Relaxed structures from a DFT study of interstitial H near the interface of Al2O3 on GaN(0001)

They can include metastable forms and reference structures, such as a clean host or a free molecule. Learned potentials proposed many of the starting structures, and made any amorphous part.

A periodic cell (Al52Ga75H5N75O79, charge -1), relaxed in r2SCAN:
286
Lattice="11.4785 0 0 -0.4415 11.47 0 -0.3313 -0.3754 23.6772" pbc="T T T"
N 5.631 3.255 -0.002
N 2.566 4.007 0.039
N 0.816 10.089 0.05
N 8.782 2.465 0.142
N 10.994 4.785 0.123
N 7.909 5.506 0.064
N 6.571 0.182 0.236
N 0.368 1.689 0.193
N 4.786 6.277 0.199
N 1.721 7.067 0.247
N 7 8.555 0.159
N 3.936 9.38 0.179
N 10.088 7.825 0.28
N 9.179 10.887 0.286
Ga 5.195 1.493 0.679
Ga 2.189 2.209 0.686
Ga 7.398 3.75 0.692
Ga 4.335 4.479 0.748
Ga 2.572 10.641 0.727
Ga 10.517 3.013 0.777
Ga 1.269 5.243 0.778
Ga 9.622 6.005 0.806
Ga 6.596 6.755 0.783
Ga 3.514 7.591 0.815
Ga 0.377 8.36 0.829
Ga 5.7 9.833 0.816
Ga 10.992 11.339 0.791
Ga 8.333 0.734 0.855
Ga 8.725 9.077 0.878
N 5.213 1.451 2.67
N 2.137 2.213 2.666
N 10.531 2.979 2.73
N 7.423 3.737 2.689
N 4.33 4.497 2.715
N 1.258 5.269 2.73
N 6.56 6.793 2.744
N 2.567 10.633 2.702
N 10.977 11.381 2.739
N 8.314 0.697 2.784
N 9.644 6.02 2.759
N 3.463 7.574 2.756
N 0.381 8.334 2.768
N 8.752 9.092 2.806
N 5.675 9.862 2.759
Ga 3.455 0.946 3.334
Ga 5.664 3.225 3.334
Ga 6.532 0.191 3.367
Ga 0.381 1.702 3.355
Ga 8.754 2.49 3.373
Ga 2.572 3.983 3.357
Ga 10.975 4.757 3.385
Ga 7.87 5.507 3.367
Ga 4.787 6.282 3.355
Ga 1.7 7.048 3.387
Ga 10.087 7.808 3.39
Ga 6.982 8.576 3.404
Ga 3.894 9.368 3.366
Ga 0.822 10.118 3.392
Ga 9.204 10.887 3.395
N 6.533 0.186 5.317
N 3.441 0.943 5.297
N 0.364 1.697 5.315
N 8.756 2.474 5.33
N 5.659 3.232 5.296
N 2.556 3.99 5.317
N 10.962 4.755 5.34
N 7.868 5.522 5.32
N 4.777 6.296 5.311
N 1.683 7.045 5.337
N 10.081 7.81 5.34
N 6.983 8.593 5.349
N 3.886 9.361 5.32
N 0.803 10.108 5.339
N 9.199 10.883 5.345
Ga 5.202 1.454 5.946
Ga 4.33 4.507 5.925
Ga -0.071 -0.082 5.984
Ga 8.302 0.684 5.962
Ga 2.12 2.207 5.97
Ga 10.525 2.969 5.976
Ga 7.421 3.744 5.955
Ga 1.242 5.267 5.989
Ga 9.63 6.028 5.97
Ga 6.546 6.8 5.954
Ga 3.448 7.572 5.951
Ga 0.363 8.322 5.983
Ga 8.763 9.092 5.974
Ga 5.651 9.875 5.962
Ga 2.563 10.634 5.966
N -0.068 -0.096 7.936
N 8.295 0.671 7.915
N 5.183 1.459 7.892
N 2.103 2.208 7.929
N 10.522 2.959 7.935
N 7.417 3.746 7.905
N 4.318 4.52 7.867
N 9.619 6.025 7.919
N 6.549 6.818 7.899
N 3.434 7.578 7.901
N 0.356 8.311 7.934
N 8.775 9.086 7.922
N 5.642 9.888 7.91
N 2.547 10.633 7.912
N 1.224 5.268 7.957
Ga 8.74 2.456 8.537
Ga 5.634 3.244 8.508
Ga 2.576 3.989 8.542
Ga 4.775 6.305 8.496
Ga 6.988 8.621 8.521
Ga 3.872 9.366 8.542
Ga 6.511 0.211 8.564
Ga 3.429 0.937 8.573
Ga 0.349 1.671 8.613
Ga 10.915 4.753 8.586
Ga 7.855 5.534 8.562
Ga 1.685 7.061 8.586
Ga 10.079 7.79 8.598
Ga 0.802 10.082 8.595
Ga 9.199 10.876 8.568
N 5.615 3.272 10.432
N 4.783 6.327 10.418
N 6.468 0.265 10.517
N 3.393 0.934 10.523
N 8.726 2.458 10.471
N 2.594 3.991 10.497
N 7.826 5.54 10.524
N 6.993 8.672 10.451
N 3.858 9.378 10.481
N 0.812 10.018 10.545
N 9.208 10.877 10.506
N 0.329 1.635 10.597
N 10.881 4.747 10.557
N 1.7 7.037 10.567
N 10.08 7.753 10.551
Ga 7.38 3.729 11.04
Ga 1.223 5.227 11.03
Ga 10.464 2.93 11.135
Ga 4.361 4.572 11.096
Ga 6.517 6.872 11.069
Ga 3.491 7.591 11.103
Ga 8.779 9.105 11.114
Ga 5.635 9.926 11.067
Ga 8.278 0.669 11.161
Ga 5.119 1.549 11.186
Ga 2.107 2.222 11.166
Ga 2.536 10.62 11.188
Ga 9.546 6.019 11.301
Ga 0.346 8.252 11.281
Ga -0.516 11.263 11.253
H 8.334 0.588 12.687
O 6.607 7.361 12.833
O 4.676 2.054 12.931
O 7.256 3.394 12.859
O 4.693 4.817 12.949
O 1.099 5.043 12.861
O 3.872 7.514 12.903
O 9.083 8.931 12.934
O 5.351 9.968 12.885
O 1.793 2.468 12.979
O -0.244 10.636 13.001
O 10.336 3.029 13.051
O 2.554 10.851 13.07
O 9.069 6.109 13.17
O 0.245 7.855 13.181
Al 8.162 7.637 13.679
Al 5.55 3.367 13.762
Al 0.466 3.576 13.789
Al 5.327 8.341 13.817
Al 8.663 2.915 13.861
Al 4.142 10.805 13.935
Al 3.958 6.102 13.98
Al 0.805 6.372 13.987
Al 10.596 9.199 14.103
Al 1.061 11.218 14.217
Al 2.847 2.432 14.426
O 8.511 1.317 14.674
O 2.374 6.278 14.847
O 0.213 0.9 14.852
O -0.273 5.167 14.871
O 6.991 8.588 14.858
O 5.388 0.494 14.974
O 4.081 3.602 15.045
Al 9.377 5.71 14.987
O 4.254 9.366 14.969
O 5.105 6.849 15.056
O 9.753 7.612 15.13
Al 10.011 0.519 15.248
O 2.918 0.815 15.191
O 6.603 2.98 15.206
O 8.945 3.988 15.176
O 0.66 9.796 15.241
O 9.399 10.252 15.188
O 1.352 3.111 15.305
Al 6.899 1.161 15.547
O 7.533 5.93 15.651
Al 7.962 9.618 15.966
Al 6.521 7.309 16.14
Al 7.425 4.208 16.268
Al 4.337 0.87 16.507
Al 0.584 1.775 16.451
O 7.137 11.057 16.495
Al 2.291 6.625 16.613
O 10.225 1.432 16.735
Al -0.112 4.893 16.698
Al 4.004 9.123 16.656
Al 4.23 3.98 16.778
O 9.743 5.752 16.93
O 2.468 8.34 16.926
Al 9.771 7.609 17.046
Al 0.881 9.896 17.028
O 0.671 6.36 17.072
O 8.048 8.235 17.072
O 6.028 1.427 17.169
O 5.877 4.505 17.349
O 5.329 8.061 17.342
O 1.266 0.334 17.373
O 3.674 2.392 17.429
O 3.21 5.317 17.439
O 3.89 10.744 17.408
O 0.188 3.337 17.521
O 10.802 9.044 17.494
O 8.464 3.775 17.747
Al 7.009 0.312 18.019
Al 9.438 2.354 17.99
O 8.393 1.075 18.705
Al 9.114 5.31 18.659
O 1.665 9.946 18.757
O 9.755 7.175 18.947
Al 5.102 7.672 19.06
Al 3.525 2.415 19.237
Al 5.971 4.661 19.157
Al 10.264 9.314 19.185
O 5.798 10.747 19.212
Al 1.462 0.115 19.252
Al 3.928 10.603 19.299
Al 0.362 3.276 19.406
O 2.265 3.726 19.449
O 10.778 4.883 19.366
Al 2.958 5.382 19.373
O 4.714 5.995 19.432
O 8.643 10.098 19.394
H 1.233 1.735 19.544
O 10.377 2.203 19.484
O 1.705 6.646 19.504
O 3.765 8.746 19.468
O -0.671 11.02 19.484
O 3.385 0.656 19.563
Al 9.779 0.476 19.696
O 5.023 3.27 19.739
O 7.595 5.202 19.701
Al -0.151 6.609 19.749
Al 1.935 8.435 19.677
O 6.522 8.092 19.946
Al 7.049 9.72 19.88
O 0.1 8.46 20.105
O 1.588 -0.257 21.249
O 0.544 3.574 21.317
O 3.089 5.185 21.34
O 3.941 10.623 21.297
O 9.3 0.62 21.439
O 6.775 2.047 21.42
O 3.483 2.31 21.486
O 10.785 6.268 21.509
O 2.036 8.626 21.507
Al 5.337 2.969 21.626
O 8.984 3.855 21.604
O 5.865 4.798 21.608
Al 3.17 0.464 21.677
Al 7.649 5.145 21.657
O 8.052 6.929 21.731
O 7.207 9.781 21.654
Al 2.268 3.665 21.792
O 4.863 7.65 21.773
O 10.023 9.251 21.752
Al 0.495 9.606 21.763
Al 8.392 2.133 21.932
Al 10.637 4.495 21.909
Al 6.656 8.071 21.889
Al 4.524 5.912 22.015
Al 3.672 9.003 21.985
Al 9.677 7.507 22.122
Al 8.759 10.462 22.141
H 0.024 1.288 22.848
H 6.281 -0.214 22.892
H 1.397 6.734 22.903
N 3.134 0.537 23.656

A periodic cell (Al52Ga75H5N75O79, net moment 1 μB), relaxed in r2SCAN:
286
Lattice="11.4785 0 0 -0.4415 11.47 0 -0.3313 -0.3754 23.6772" pbc="T T T"
N 5.626 3.259 0.002
N 2.562 4.011 0.036
N 8.777 2.471 0.143
N 10.988 4.79 0.121
N 7.904 5.511 0.068
N 0.811 10.093 0.052
N 6.566 0.187 0.236
N 0.363 1.694 0.191
N 4.782 6.282 0.199
N 1.716 7.072 0.247
N 6.996 8.559 0.161
N 3.931 9.384 0.179
N 10.083 7.83 0.283
N 9.173 10.892 0.287
Ga 5.188 1.497 0.674
Ga 2.184 2.214 0.679
Ga 7.393 3.756 0.687
Ga 4.328 4.485 0.743
Ga 2.567 10.646 0.721
Ga 10.513 3.019 0.771
Ga 1.264 5.248 0.771
Ga 9.618 6.011 0.802
Ga 6.591 6.76 0.78
Ga 3.509 7.596 0.81
Ga 0.372 8.365 0.826
Ga 5.695 9.838 0.811
Ga 10.987 11.344 0.786
Ga 8.328 0.74 0.851
Ga 8.72 9.083 0.875
N 5.21 1.454 2.67
N 2.134 2.216 2.665
N 10.529 2.983 2.728
N 7.42 3.741 2.69
N 4.326 4.501 2.714
N 1.255 5.273 2.728
N 6.556 6.797 2.745
N 2.564 10.636 2.701
N 10.974 11.385 2.739
N 8.31 0.701 2.783
N 9.642 6.024 2.76
N 3.46 7.577 2.755
N 0.378 8.337 2.768
N 8.75 9.096 2.807
N 5.672 9.866 2.758
Ga 3.453 0.948 3.331
Ga 5.662 3.227 3.331
Ga 6.53 0.194 3.364
Ga 0.379 1.705 3.352
Ga 8.752 2.493 3.369
Ga 2.569 3.985 3.353
Ga 10.973 4.759 3.382
Ga 7.869 5.51 3.363
Ga 4.785 6.284 3.351
Ga 1.698 7.051 3.384
Ga 10.085 7.811 3.387
Ga 6.981 8.58 3.401
Ga 3.892 9.37 3.362
Ga 0.819 10.121 3.389
Ga 9.203 10.89 3.392
N 6.531 0.191 5.316
N 3.437 0.947 5.295
N 0.362 1.702 5.314
N 8.754 2.479 5.328
N 5.656 3.236 5.294
N 2.552 3.994 5.315
N 10.96 4.759 5.339
N 7.866 5.527 5.317
N 4.774 6.301 5.309
N 1.68 7.049 5.336
N 10.079 7.815 5.339
N 6.981 8.598 5.347
N 3.883 9.365 5.319
N 0.8 10.112 5.338
N 9.198 10.887 5.343
Ga 5.197 1.459 5.944
Ga 4.325 4.512 5.924
Ga -0.075 -0.076 5.984
Ga 8.3 0.69 5.96
Ga 2.116 2.212 5.97
Ga 10.522 2.974 5.976
Ga 7.418 3.749 5.953
Ga 1.238 5.272 5.99
Ga 9.627 6.034 5.97
Ga 6.543 6.806 5.952
Ga 3.444 7.577 5.951
Ga 0.359 8.328 5.984
Ga 8.76 9.098 5.973
Ga 5.647 9.88 5.96
Ga 2.559 10.64 5.966
N -0.066 -0.093 7.936
N 8.297 0.673 7.911
N 5.182 1.462 7.888
N 2.102 2.211 7.928
N 10.523 2.961 7.935
N 7.418 3.749 7.9
N 4.317 4.523 7.865
N 9.619 6.028 7.918
N 6.549 6.82 7.897
N 3.433 7.58 7.9
N 0.356 8.314 7.934
N 8.775 9.088 7.92
N 5.641 9.889 7.907
N 2.546 10.636 7.911
N 1.223 5.27 7.956
Ga 8.741 2.458 8.538
Ga 5.636 3.246 8.506
Ga 2.577 3.991 8.547
Ga 4.776 6.306 8.499
Ga 6.989 8.622 8.523
Ga 3.873 9.367 8.545
Ga 6.513 0.212 8.562
Ga 3.43 0.939 8.577
Ga 0.352 1.674 8.62
Ga 10.916 4.755 8.59
Ga 7.857 5.536 8.565
Ga 1.685 7.062 8.59
Ga 10.079 7.791 8.602
Ga 0.803 10.084 8.6
Ga 9.2 10.877 8.57
N 5.617 3.277 10.424
N 4.784 6.328 10.418
N 6.993 8.674 10.449
N 6.472 0.265 10.509
N 3.394 0.938 10.522
N 8.727 2.458 10.469
N 2.595 3.994 10.498
N 7.827 5.543 10.521
N 3.857 9.381 10.48
N 0.814 10.019 10.547
N 9.212 10.878 10.505
N 0.333 1.639 10.6
N 10.88 4.749 10.556
N 1.699 7.04 10.566
N 10.081 7.755 10.551
Ga 7.379 3.734 11.043
Ga 1.221 5.231 11.036
Ga 10.462 2.934 11.142
Ga 4.36 4.573 11.102
Ga 6.517 6.875 11.076
Ga 3.489 7.595 11.109
Ga 8.777 9.11 11.121
Ga 5.635 9.929 11.071
Ga 8.277 0.673 11.163
Ga 5.124 1.552 11.182
Ga 2.109 2.227 11.181
Ga 2.536 10.625 11.197
Ga 9.544 6.023 11.311
Ga 0.344 8.256 11.291
Ga -0.516 11.27 11.261
H 8.338 0.572 12.688
O 6.611 7.368 12.833
O 4.697 2.048 12.917
O 7.255 3.401 12.856
O 4.691 4.818 12.948
O 1.092 5.052 12.862
O 3.873 7.516 12.902
O 9.084 8.934 12.935
O 5.35 9.972 12.883
O 1.79 2.481 12.989
O 10.329 3.035 13.049
O -0.244 10.645 13.001
O 2.552 10.857 13.072
O 9.068 6.112 13.169
O 0.244 7.862 13.182
Al 8.165 7.641 13.69
Al 5.545 3.365 13.762
Al 0.45 3.591 13.795
Al 5.328 8.345 13.823
Al 8.655 2.92 13.867
Al 4.142 10.81 13.936
Al 3.956 6.104 13.983
Al 0.802 6.379 13.994
Al 10.595 9.206 14.114
Al 1.058 11.227 14.226
Al 2.816 2.446 14.456
O 8.503 1.317 14.665
O 2.373 6.282 14.848
O 0.204 0.906 14.855
O -0.278 5.171 14.868
O 6.988 8.594 14.859
O 5.378 0.502 14.975
O 4.073 3.604 15.044
Al 9.373 5.711 14.993
O 4.253 9.37 14.968
O 5.105 6.852 15.054
O 9.747 7.616 15.127
O 2.904 0.823 15.194
O 6.601 2.985 15.202
O 8.945 3.99 15.18
O 0.652 9.799 15.241
O 9.393 10.256 15.188
Al 10.002 0.523 15.251
O 1.329 3.124 15.316
Al 6.892 1.164 15.548
O 7.532 5.935 15.646
Al 7.955 9.624 15.97
Al 6.519 7.313 16.143
Al 7.42 4.214 16.269
Al 4.33 0.876 16.509
Al 0.567 1.775 16.462
O 7.13 11.064 16.495
Al 2.286 6.632 16.615
O 10.21 1.438 16.738
Al -0.113 4.892 16.698
Al 3.999 9.13 16.655
Al 4.224 3.988 16.779
O 9.741 5.754 16.931
O 2.457 8.353 16.92
Al 9.768 7.611 17.049
Al 0.884 9.891 17.03
O 0.665 6.365 17.065
O 8.043 8.238 17.073
O 6.02 1.435 17.169
O 5.872 4.513 17.345
O 5.321 8.064 17.342
O 1.258 0.334 17.374
O 3.665 2.4 17.427
O 3.203 5.322 17.441
O 3.881 10.749 17.407
O 0.18 3.34 17.53
O 10.8 9.045 17.495
O 8.454 3.781 17.75
Al 6.999 0.318 18.021
Al 9.424 2.358 17.996
O 8.382 1.079 18.711
Al 9.109 5.314 18.66
O 1.664 9.951 18.763
O 9.749 7.178 18.948
Al 5.097 7.675 19.06
Al 3.521 2.42 19.234
Al 5.965 4.666 19.152
Al 10.258 9.319 19.183
O 5.788 10.749 19.21
Al 1.453 0.119 19.251
Al 3.917 10.605 19.297
Al 0.352 3.277 19.411
O 10.768 4.885 19.378
Al 2.951 5.388 19.374
O 4.708 5.998 19.436
O 8.637 10.101 19.4
H 1.224 1.738 19.544
O 10.366 2.206 19.488
O 2.261 3.729 19.461
O 1.696 6.651 19.502
O 3.759 8.747 19.474
O -0.678 11.023 19.486
O 3.378 0.663 19.566
Al 9.771 0.478 19.697
O 5.02 3.274 19.736
O 7.587 5.208 19.702
Al 1.928 8.438 19.681
Al -0.157 6.614 19.753
O 6.516 8.096 19.948
Al 7.04 9.726 19.88
O 0.093 8.467 20.109
O 1.581 -0.251 21.253
O 0.536 3.571 21.321
O 3.08 5.195 21.343
O 3.936 10.628 21.298
O 9.295 0.625 21.443
O 6.766 2.046 21.429
O 3.483 2.315 21.49
O 10.782 6.275 21.514
O 2.029 8.628 21.512
Al 5.33 2.972 21.619
O 8.974 3.86 21.606
O 5.86 4.799 21.613
Al 7.643 5.15 21.647
Al 3.165 0.469 21.669
O 8.046 6.932 21.735
O 7.198 9.786 21.656
Al 2.263 3.669 21.779
O 4.859 7.655 21.777
O 10.017 9.256 21.759
Al 0.487 9.611 21.758
Al 8.386 2.137 21.928
Al 10.63 4.5 21.899
Al 6.65 8.075 21.884
Al 4.519 5.916 22.01
Al 3.667 9.007 21.979
Al 9.671 7.512 22.121
Al 8.752 10.466 22.138
H 0.019 1.293 22.846
H 6.274 -0.208 22.892
H 1.393 6.74 22.903
N 3.13 0.541 23.657

A periodic cell (Al52Ga75H5N75O79, charge +1), relaxed in r2SCAN:
286
Lattice="11.4785 0 0 -0.4415 11.47 0 -0.3313 -0.3754 23.6772" pbc="T T T"
N 7.884 5.503 0.05
N 3.443 0.906 0.086
N 8.756 2.461 0.145
N 2.547 3.987 0.058
N 10.973 4.773 0.136
N 6.971 8.574 0.13
N 0.349 1.678 0.23
N 4.753 6.275 0.18
N 3.902 9.361 0.238
N 0.812 10.058 0.16
N 6.553 0.177 0.253
N 1.691 7.05 0.272
N 10.056 7.823 0.31
N 9.165 10.894 0.292
Ga 5.189 1.492 0.729
Ga 7.377 3.75 0.703
Ga 2.154 2.206 0.761
Ga 10.491 3.003 0.801
Ga 4.319 4.475 0.762
Ga 1.243 5.227 0.809
Ga 9.595 5.997 0.824
Ga 6.571 6.763 0.773
Ga 5.681 9.831 0.847
Ga 2.555 10.625 0.83
Ga 10.971 11.332 0.848
Ga 8.314 0.731 0.876
Ga 3.481 7.563 0.857
Ga 0.344 8.326 0.895
Ga 8.694 9.084 0.893
N 5.195 1.447 2.695
N 2.112 2.206 2.711
N 10.504 2.97 2.743
N 7.396 3.732 2.687
N 4.309 4.489 2.718
N 1.234 5.255 2.749
N 6.535 6.791 2.73
N 8.291 0.691 2.796
N 9.616 6.01 2.767
N 3.437 7.558 2.781
N 0.353 8.315 2.812
N 8.724 9.088 2.813
N 5.652 9.855 2.776
N 2.548 10.622 2.766
N 10.952 11.371 2.777
Ga 6.513 0.183 3.392
Ga 3.437 0.942 3.375
Ga 0.35 1.696 3.39
Ga 8.726 2.485 3.389
Ga 5.644 3.222 3.357
Ga 2.553 3.979 3.387
Ga 10.946 4.747 3.404
Ga 7.841 5.502 3.375
Ga 4.77 6.271 3.371
Ga 1.675 7.031 3.421
Ga 10.051 7.797 3.414
Ga 6.959 8.567 3.421
Ga 3.878 9.35 3.403
Ga 0.793 10.104 3.432
Ga 9.175 10.879 3.422
N 6.51 0.177 5.332
N 3.419 0.934 5.323
N 0.337 1.688 5.337
N 8.727 2.468 5.34
N 5.638 3.223 5.307
N 2.535 3.982 5.337
N 7.838 5.512 5.322
N 4.756 6.284 5.319
N 3.865 9.348 5.343
N 10.935 4.746 5.352
N 1.659 7.033 5.359
N 10.049 7.801 5.356
N 6.958 8.581 5.358
N 0.775 10.097 5.365
N 9.17 10.874 5.361
Ga 4.311 4.498 5.94
Ga 11.378 -0.093 6
Ga 8.278 0.678 5.977
Ga 5.182 1.447 5.961
Ga 2.095 2.197 5.985
Ga 10.495 2.96 5.989
Ga 7.397 3.736 5.971
Ga 1.214 5.255 6.002
Ga 9.599 6.018 5.979
Ga 6.522 6.791 5.968
Ga 3.427 7.557 5.965
Ga 0.333 8.31 5.998
Ga 8.733 9.084 5.991
Ga 5.63 9.865 5.977
Ga 2.538 10.621 5.981
N -0.098 -0.109 7.946
N 8.273 0.665 7.925
N 5.161 1.45 7.901
N 2.078 2.192 7.94
N 10.493 2.948 7.943
N 7.393 3.736 7.921
N 4.303 4.508 7.879
N 9.585 6.015 7.924
N 6.523 6.809 7.91
N 3.413 7.564 7.909
N 0.327 8.3 7.944
N 8.743 9.08 7.935
N 5.619 9.88 7.919
N 2.518 10.618 7.921
N 1.197 5.254 7.965
Ga 5.614 3.228 8.521
Ga 2.557 3.976 8.528
Ga 4.752 6.293 8.504
Ga 6.957 8.611 8.531
Ga 3.849 9.356 8.537
Ga 6.491 0.204 8.566
Ga 3.411 0.919 8.568
Ga 0.319 1.657 8.607
Ga 8.715 2.445 8.551
Ga 10.881 4.743 8.578
Ga 7.824 5.525 8.574
Ga 1.661 7.051 8.577
Ga 10.045 7.78 8.592
Ga 0.772 10.073 8.598
Ga 9.17 10.87 8.579
N 4.755 6.313 10.429
N 6.45 0.265 10.514
N 3.38 0.908 10.519
N 8.708 2.446 10.489
N 5.598 3.247 10.456
N 2.581 3.973 10.479
N 10.846 4.739 10.548
N 7.787 5.531 10.54
N 10.04 7.747 10.543
N 6.953 8.663 10.464
N 3.832 9.37 10.471
N 9.18 10.874 10.52
N 0.301 1.616 10.592
N 1.677 7.026 10.56
N 0.777 10.007 10.552
Ga 1.2 5.208 10.971
Ga 2.085 2.196 11.103
Ga 10.449 2.921 11.121
Ga 7.364 3.715 11.054
Ga 4.344 4.553 11.08
Ga 6.481 6.869 11.086
Ga 3.465 7.591 11.082
Ga 8.74 9.1 11.095
Ga 5.6 9.935 11.06
Ga 8.251 0.659 11.183
Ga 5.096 1.524 11.18
Ga 0.311 8.232 11.244
Ga 2.508 10.595 11.178
Ga 9.513 6.018 11.287
Ga -0.543 11.247 11.262
H 8.277 0.565 12.711
O 1.091 4.994 12.798
O 1.831 2.408 12.92
O 7.279 3.347 12.88
O 4.752 4.779 12.94
O 6.528 7.379 12.862
O 3.868 7.553 12.889
O 9.014 8.937 12.923
O 5.288 10.06 12.867
O 4.649 1.998 12.983
O -0.293 10.602 13.033
O 10.389 3.007 13.062
O 0.181 7.803 13.139
O 2.503 10.805 13.059
O 9.004 6.125 13.153
Al 0.559 3.517 13.695
Al 8.093 7.652 13.679
Al 5.608 3.323 13.776
Al 5.271 8.459 13.788
Al 8.728 2.939 13.871
Al 4.048 6.11 13.889
Al 0.84 6.343 13.887
Al 4.097 10.975 13.95
Al 10.511 9.146 14.052
Al 1.061 11.037 14.221
Al 2.978 2.349 14.289
O 8.655 1.346 14.69
O 2.436 6.149 14.703
O -0.273 5.281 14.839
Al 9.365 5.766 14.934
O 6.928 8.64 14.864
O 4.247 9.48 14.948
O 5.596 0.503 14.97
O 0.407 0.789 14.981
O 4.167 3.518 15.043
O 3.154 0.743 15.106
O 5.017 6.88 15.121
O 9.564 7.655 15.127
O 6.673 2.981 15.249
O 1.457 3.127 15.202
O 8.95 4.061 15.165
O 0.665 9.529 15.2
O 9.436 10.266 15.184
Al 10.155 0.522 15.263
Al 7.073 1.18 15.567
O 7.501 5.983 15.726
Al 7.971 9.648 15.918
Al 6.451 7.363 16.144
Al 7.454 4.248 16.288
Al 4.539 0.967 16.411
Al 0.67 2.014 16.412
Al 2.524 6.49 16.423
O 7.293 11.116 16.546
Al -0.091 5.17 16.622
Al 4.043 9.211 16.614
O 10.355 1.565 16.68
Al 4.312 3.936 16.756
O 0.783 6.712 16.774
O 2.668 8.182 16.776
Al 0.887 8.695 16.758
O 9.771 5.836 16.937
Al 9.499 7.604 17.125
O 7.891 8.338 17.135
O 6.159 1.414 17.205
O 3.67 10.85 17.308
O 3.858 2.368 17.436
O 0.203 3.636 17.434
O 5.902 4.514 17.389
O 3.182 5.199 17.411
O 5.301 8.165 17.37
O 10.688 8.884 17.417
O 1.531 1.109 17.614
O 8.525 3.822 17.756
Al 9.584 2.454 17.949
Al 2.484 -0.181 18.087
Al 7.196 0.377 18.063
O 1.44 9.662 18.34
O 8.551 1.194 18.733
Al 9.083 5.325 18.7
O 9.618 7.11 18.999
Al 5.046 7.724 19.067
Al 10.513 9.503 19.057
Al 3.557 2.35 19.211
Al 5.936 4.684 19.197
O 5.987 10.738 19.216
Al 0.377 3.498 19.325
O 8.851 10.183 19.289
O 10.64 2.222 19.384
O 2.222 3.601 19.376
O 10.759 4.947 19.399
Al 2.922 5.326 19.362
O 4.644 6.034 19.394
O 1.662 6.634 19.438
O 3.501 0.509 19.469
O 3.738 8.908 19.475
O -0.476 11.15 19.569
Al 9.917 0.586 19.715
O 7.565 5.186 19.727
Al 1.903 8.442 19.668
Al 7.291 9.605 19.749
Al 4.268 10.652 19.698
O 4.976 3.281 19.775
Al -0.254 6.664 19.815
O 6.507 8.088 19.914
O 0.085 8.468 20.058
H 0.709 -0.138 20.248
O 0.551 3.627 21.282
O 3.076 5.119 21.288
O 9.373 0.664 21.43
O 6.767 2.024 21.395
O 3.404 2.219 21.439
O 1.529 -0.273 21.455
O 2.023 8.646 21.491
O 7.347 9.745 21.538
O 3.977 10.659 21.479
Al 5.34 2.963 21.642
O 8.985 3.848 21.589
O 5.84 4.808 21.585
O 10.773 6.297 21.555
Al 7.636 5.152 21.671
O 8.039 6.94 21.728
O 4.828 7.663 21.733
Al 2.244 3.625 21.839
O 10.095 9.268 21.816
Al 3.083 0.449 21.87
Al 8.378 2.137 21.949
Al 10.631 4.502 21.936
Al 6.654 8.095 21.868
Al 0.493 9.587 21.937
Al 4.488 5.906 22.002
Al 3.639 8.978 22.084
Al 9.65 7.529 22.164
Al 8.818 10.492 22.151
H 6.254 -0.204 22.91
H 0.017 1.265 22.886
H 1.349 6.71 22.929
N 5.272 2.87 23.657
